Relaxed surfaces of Y17Zr20N40 (R-3m)

Miller indices refer to the conventional cell with roughly a = 6.6 Å, c = 81.8 Å. A slab's termination, or an adsorbate's site, needn't be the most stable one. Unless it was free, the lattice is the bulk crystal's, which may come from another functional.

A (10-17) slab (160 N, 68 Y and 80 Zr atoms), relaxed in PBEsol with the first 118 atoms held:
308
Lattice="6.6041 0 0 0 60.6996 0 0 0 25.5735" pbc="T T F"
N 1.651 11.396 10.943
N 4.953 11.396 10.943
N 1.651 41.745 10.943
N 4.953 41.745 10.943
N 3.302 26.444 11.02
N 0 26.506 10.975
N 0 56.794 11.02
N 3.302 56.856 10.975
Zr 0 12.938 11.248
Zr 3.302 12.944 11.247
Zr 0 43.293 11.247
Zr 3.302 43.288 11.248
Y 1.657 28.077 11.271
Y 4.947 28.077 11.271
Y 1.645 58.427 11.271
Y 4.96 58.427 11.271
N 1.647 14.499 11.549
N 4.957 14.499 11.549
N 0 29.857 11.462
N 3.302 29.865 11.453
N 1.655 44.849 11.549
N 4.949 44.849 11.549
N 0 60.214 11.453
N 3.302 60.206 11.462
Y 3.302 16.281 11.744
Y 0 46.631 11.744
Zr 1.65 1.065 11.755
Zr 4.954 1.065 11.755
Y 0 16.245 11.753
Zr 1.652 31.414 11.755
Zr 4.952 31.414 11.755
Y 3.302 46.595 11.753
N 1.662 17.918 12.003
N 4.942 17.918 12.003
N 1.64 48.268 12.003
N 4.964 48.268 12.003
N 0 2.608 12.062
N 3.302 2.608 12.062
Zr 3.302 19.812 12.13
N 0 32.958 12.062
N 3.302 32.958 12.062
Zr 0 50.161 12.13
Zr 0 19.574 12.203
Zr 3.302 49.924 12.203
Y 1.651 4.342 12.274
Y 4.953 4.342 12.274
Y 1.651 34.692 12.274
Y 4.953 34.692 12.274
N 0 6.084 12.482
N 3.302 6.084 12.483
N 0 36.433 12.483
N 3.302 36.434 12.482
N 1.571 20.922 12.699
N 5.033 20.922 12.699
N 1.731 51.271 12.699
N 4.874 51.271 12.699
Zr 1.651 7.63 12.787
Zr 4.953 7.63 12.787
Y 0 22.805 12.787
Zr 1.651 37.98 12.787
Zr 4.953 37.98 12.787
Y 3.302 53.155 12.787
N 1.571 24.689 12.875
N 5.033 24.689 12.875
N 1.731 55.039 12.875
N 4.874 55.039 12.875
N 0 9.177 13.091
N 3.302 9.177 13.091
N 0 39.526 13.091
N 3.302 39.527 13.091
Y 1.651 10.919 13.299
Y 4.953 10.919 13.299
Y 1.651 41.269 13.299
Y 4.953 41.269 13.299
Zr 3.302 25.799 13.444
Zr 0 26.036 13.371
Zr 0 56.149 13.444
Zr 3.302 56.386 13.371
N 0 12.653 13.512
N 3.302 12.653 13.512
N 0 43.003 13.512
N 3.302 43.002 13.512
N 1.662 27.693 13.571
N 4.942 27.693 13.571
N 1.64 58.042 13.571
N 4.964 58.042 13.571
Zr 1.652 14.196 13.818
Zr 4.952 14.196 13.818
Y 3.302 29.329 13.83
Y 0 29.365 13.82
Zr 1.65 44.546 13.818
Zr 4.954 44.546 13.818
Y 0 59.679 13.83
Y 3.302 59.715 13.82
N 1.655 0.761 14.025
N 4.949 0.761 14.025
N 1.647 31.111 14.025
N 4.957 31.111 14.025
N 3.302 15.746 14.12
N 0 15.754 14.112
N 0 46.096 14.12
N 3.302 46.104 14.112
Zr 0 2.317 14.327
Zr 3.302 2.323 14.325
Y 1.657 17.534 14.302
Y 4.947 17.534 14.302
Zr 0 32.672 14.325
Zr 3.302 32.667 14.327
Y 1.645 47.884 14.302
Y 4.96 47.884 14.302
N 1.651 3.865 14.63
N 4.953 3.865 14.63
N 0 19.105 14.599
N 3.302 19.167 14.554
N 1.651 34.215 14.63
N 4.953 34.215 14.63
N 0 49.516 14.554
N 3.302 49.454 14.599
N 1.627 22.587 7.582
N 4.977 22.584 7.584
Zr 4.953 5.486 7.792
Zr 1.651 35.83 7.793
N 1.508 52.909 7.874
N 5.094 52.91 7.873
Zr 0 54.364 7.886
N 3.474 6.799 8.03
N 6.433 6.799 8.03
N 0.172 37.143 8.031
N 3.13 37.144 8.031
Y 1.651 8.32 8.155
Y 4.953 8.557 8.239
Zr 3.303 23.452 8.205
Y 4.953 38.667 8.155
Y 1.651 38.903 8.237
Zr 0 23.392 8.324
Zr 3.301 53.786 8.355
N 0.034 10.161 8.451
N 3.268 10.162 8.451
N 1.649 25.33 8.541
N 4.955 25.329 8.54
N 3.336 40.506 8.45
N 6.57 40.506 8.45
N 1.639 55.77 8.455
N 4.965 55.771 8.456
Y 3.302 57.249 8.645
Y 0 26.793 8.675
Y 3.302 26.794 8.656
Y 0 57.369 8.691
Zr 1.651 11.628 8.846
Zr 4.953 41.975 8.845
Zr 4.953 11.695 8.861
Zr 1.651 42.041 8.861
N 3.308 13.187 8.992
N 6.598 13.186 8.991
N 1.655 28.717 8.987
N 4.948 28.718 8.993
N 0.005 43.539 8.983
N 3.297 43.537 8.984
N 1.65 59.06 8.981
N 4.954 59.061 8.977
Y 1.65 14.948 9.205
Y 4.954 14.96 9.214
Y 1.648 45.281 9.22
Y 4.955 45.269 9.211
Y 6.603 51.916 9.162
Zr 3.297 30.116 9.344
N 0.003 16.578 9.448
Zr 0.005 30.117 9.352
N 3.303 46.958 9.44
N 6.601 46.951 9.446
Zr 3.307 60.509 9.362
Zr 6.599 60.534 9.365
N 4.952 1.328 9.526
N 1.651 1.359 9.49
N 3.299 16.587 9.451
N 1.649 31.667 9.54
N 4.955 31.701 9.501
Y 0.022 3.043 9.702
Y 3.281 3.035 9.699
Y 3.323 33.379 9.695
Y 6.583 33.38 9.692
N 4.953 4.847 9.79
Zr 1.654 18.253 9.831
Zr 4.95 18.258 9.829
N 1.651 35.186 9.792
Zr 1.684 48.54 9.845
Zr 4.922 48.534 9.847
N 1.651 4.793 10.022
N 4.953 35.129 10.02
N 0.001 49.844 10.039
N 6.603 19.411 10.135
N 3.303 19.457 10.108
N 3.301 49.773 10.09
N 0 53.988 10.09
Zr 0.053 6.355 10.231
Zr 3.249 6.354 10.231
Zr 3.354 36.701 10.23
Zr 6.553 36.701 10.23
N 3.302 23.551 10.283
N 1.651 7.923 10.435
N 4.953 38.27 10.435
N 3.302 53.885 10.43
N 4.953 7.947 10.507
N 0 23.479 10.537
N 1.651 38.293 10.506
Zr 1.693 24.721 10.692
Zr 4.911 24.722 10.693
Zr 1.612 55.148 10.714
Zr 4.991 55.148 10.714
Y 0.007 9.617 10.788
Y 3.295 9.618 10.788
Y 3.309 39.964 10.787
Y 6.597 39.965 10.787
Y 3.309 5.643 14.786
Y 6.597 5.643 14.786
Y 0.007 35.996 14.787
Y 3.295 35.995 14.787
Zr 1.689 20.812 14.859
Zr 4.914 20.812 14.859
Zr 1.609 51.239 14.881
Zr 4.995 51.239 14.881
N 3.302 52.482 15.036
N 1.651 7.314 15.067
N 4.953 7.338 15.139
N 0 22.075 15.144
N 1.651 37.69 15.138
N 4.953 37.667 15.068
Zr 3.355 8.906 15.342
Zr 6.551 8.907 15.343
Zr 0.052 39.259 15.343
Zr 3.251 39.259 15.343
N 0 52.409 15.291
N 3.301 56.549 15.438
N 3.302 21.972 15.484
N 3.303 26.116 15.534
N 6.603 26.187 15.483
N 0 56.503 15.465
N 4.953 10.468 15.552
N 1.651 40.832 15.553
Zr 1.619 27.427 15.727
Zr 4.986 27.421 15.728
Zr 1.648 57.702 15.744
Zr 4.956 57.707 15.742
N 1.651 10.414 15.783
N 4.953 40.774 15.782
Y 3.324 12.218 15.872
Y 6.583 12.226 15.875
Y 0.021 42.581 15.878
Y 3.281 42.581 15.881
N 1.65 13.932 16.047
N 4.951 44.294 16.033
N 4.954 13.902 16.084
N 0.001 29.002 16.134
N 3.299 29.009 16.127
N 1.652 44.259 16.073
N 3.305 59.382 16.125
N 6.602 59.373 16.123
Zr 3.297 15.426 16.209
Zr 0.005 15.451 16.211
Zr 3.307 45.844 16.222
Zr 6.599 45.844 16.23
Y 1.652 0.301 16.36
Y 4.952 0.313 16.368
Y 3.301 24.044 16.411
Y 1.653 30.691 16.362
Y 4.951 30.679 16.353
N 0.006 2.074 16.582
N 3.296 2.074 16.582
N 1.651 16.9 16.596
N 4.952 16.9 16.593
N 3.307 32.422 16.59
N 6.599 32.423 16.589
N 1.646 47.242 16.581
N 4.957 47.244 16.586
Zr 1.651 3.566 16.712
Zr 4.953 3.633 16.728
Zr 4.953 33.92 16.713
Zr 1.651 33.985 16.729
Y 3.302 18.592 16.883
Y 0 18.712 16.928
Y 0 49.167 16.918
Y 3.302 49.168 16.899
N 1.653 50.632 17.033
N 4.951 50.631 17.032
N 3.336 5.099 17.123
N 6.57 5.099 17.123
N 1.663 20.189 17.118
N 4.941 20.19 17.118
N 0.034 35.454 17.123
N 3.268 35.454 17.123
Zr 6.603 22.174 17.218
Zr 3.302 52.569 17.25
Y 1.651 6.704 17.335
Y 4.953 37.057 17.336
Y 4.953 6.941 17.419
Y 1.651 37.293 17.418
Zr 0 52.508 17.369
N 0.171 8.462 17.543
N 3.13 8.462 17.543
N 3.474 38.817 17.543
N 6.432 38.816 17.543
Zr 3.302 21.596 17.688
N 1.792 23.05 17.7
N 4.811 23.051 17.7
Zr 1.651 9.774 17.781
Zr 4.954 40.13 17.781
N 1.675 53.376 17.99
N 4.929 53.374 17.992

A (10-14) slab (80 N, 34 Y and 40 Zr atoms), relaxed in PBEsol:
154
Lattice="6.6041 0 0 0 28.305 0 0 0 26.3743" pbc="T T F"
N 3.302 1.447 7.833
N 1.655 6.791 7.754
N 4.95 6.795 7.757
Zr 1.651 13.842 7.842
Zr 0.003 7.877 8.18
Zr 3.3 7.885 8.177
N 0.17 15.061 8.351
N 3.131 15.061 8.35
Y 0.003 22.152 8.428
Y 3.301 22.206 8.421
N -0.001 0.922 8.49
Zr 1.643 2.13 8.679
Zr 4.96 2.131 8.679
N 1.651 9.514 8.807
N 4.954 9.538 8.773
Y 4.953 16.536 8.778
Y 1.651 16.743 8.904
N 1.647 23.575 8.986
N 4.959 23.57 8.988
N 0 3.826 9.185
Y 3.324 11.05 9.18
Y 6.583 11.047 9.179
N 3.302 3.79 9.404
Y 1.658 5.326 9.464
Y 4.947 5.329 9.466
N 3.34 18.218 9.474
N 6.565 18.218 9.473
N 1.651 12.823 9.673
Zr -0.001 25.084 9.761
Zr 3.301 25.238 9.774
N 4.953 12.726 9.912
Zr 1.654 19.649 10.099
Zr 4.951 19.588 10.064
N 3.308 7.272 10.236
N 6.599 7.266 10.239
N 1.583 26.336 10.188
N 5.021 26.337 10.187
Zr 3.355 14.2 10.417
Zr 6.55 14.199 10.417
Y 6.603 0.002 10.516
N 0.004 21.158 10.56
N 3.299 21.161 10.551
N 1.571 1.757 10.777
N 5.033 1.758 10.777
Zr 1.654 8.718 10.84
Zr 4.951 8.701 10.849
N 4.953 15.681 10.943
N 1.651 15.7 11.017
Y 1.657 22.728 11.226
Y 4.948 22.718 11.22
Zr 3.301 2.792 11.346
Zr 0 3.064 11.368
N 0.006 10.189 11.37
N 3.297 10.19 11.368
Y 3.314 17.282 11.648
Y 6.593 17.283 11.648
N 6.603 24.334 11.715
N 3.303 24.386 11.67
N 1.635 4.693 11.911
N 4.97 4.694 11.913
Y 1.651 11.832 11.983
Y 4.953 11.802 12.02
N 1.652 18.976 12.149
N 4.953 18.967 12.156
Y 3.301 6.206 12.357
Y 0.002 6.253 12.368
Zr 1.662 26.048 12.375
Zr 4.942 26.047 12.373
N 0 13.479 12.544
N 3.302 13.48 12.545
Zr 3.306 20.412 12.776
Zr 6.601 20.416 12.776
N 0 27.195 12.793
N 1.653 7.967 12.947
N 4.952 7.965 12.943
N 3.302 27.083 12.948
Zr 1.651 14.936 13.188
Zr 4.953 14.91 13.186
N 0 2.763 13.426
N 1.65 21.881 13.432
N 4.955 21.879 13.427
N 3.302 2.651 13.581
Zr 0.004 9.434 13.599
Zr 3.299 9.43 13.598
N 0 16.366 13.83
N 3.302 16.366 13.83
Zr 1.64 3.799 14.001
Zr 4.964 3.798 14
Y 3.304 23.593 14.006
Y 6.603 23.64 14.017
N 1.651 10.879 14.219
N 4.954 10.87 14.226
Y 1.651 18.044 14.354
Y 4.953 18.014 14.392
N 1.668 25.152 14.461
N 4.937 25.152 14.463
N 0.001 5.459 14.704
N 3.3 5.512 14.66
Y 0.011 12.564 14.727
Y 3.291 12.563 14.727
N 3.308 19.656 15.004
N 6.599 19.656 15.006
Zr 3.302 26.782 15.006
Zr -0.001 27.054 15.029
Y 4.96 7.118 15.148
Y 1.645 7.128 15.155
N 4.953 14.146 15.357
N 1.651 14.165 15.431
Zr 1.649 21.145 15.526
Zr 4.956 21.128 15.534
N 1.731 28.088 15.597
N 4.873 28.088 15.597
N 3.306 8.688 15.814
N 6.601 8.685 15.823
Y 3.301 1.539 15.858
Zr 0.053 15.646 15.957
Zr 3.248 15.647 15.958
N 0.006 22.574 16.138
N 3.297 22.58 16.136
N 1.719 3.509 16.187
N 4.885 3.51 16.186
Zr 4.956 10.196 16.275
Zr 1.649 10.257 16.31
N 1.651 17.12 16.462
Zr 6.603 4.608 16.6
Zr 3.301 4.761 16.614
N 4.953 17.023 16.701
N 0.038 11.628 16.9
N 3.263 11.628 16.902
Y 1.645 24.517 16.909
Y 4.96 24.52 16.91
N 0 26.056 16.971
Y 0.022 18.796 17.195
Y 3.281 18.799 17.195
N 3.302 26.02 17.189
N 1.657 6.276 17.386
N 4.949 6.27 17.388
Y 4.953 13.103 17.47
Y 1.651 13.31 17.596
N 1.652 20.308 17.602
N 4.953 20.331 17.568
Zr 1.658 27.715 17.695
Zr 4.945 27.716 17.695
N 3.301 0.619 17.884
Y 3.305 7.694 17.946
Y 6.603 7.64 17.953
N 3.472 14.784 18.023
N 6.433 14.785 18.024
Zr 3.305 21.969 18.194
Zr 6.602 21.961 18.197
N 0 0.094 18.542
Zr 4.953 16.004 18.533
N 1.648 23.051 18.617
N 4.957 23.055 18.621
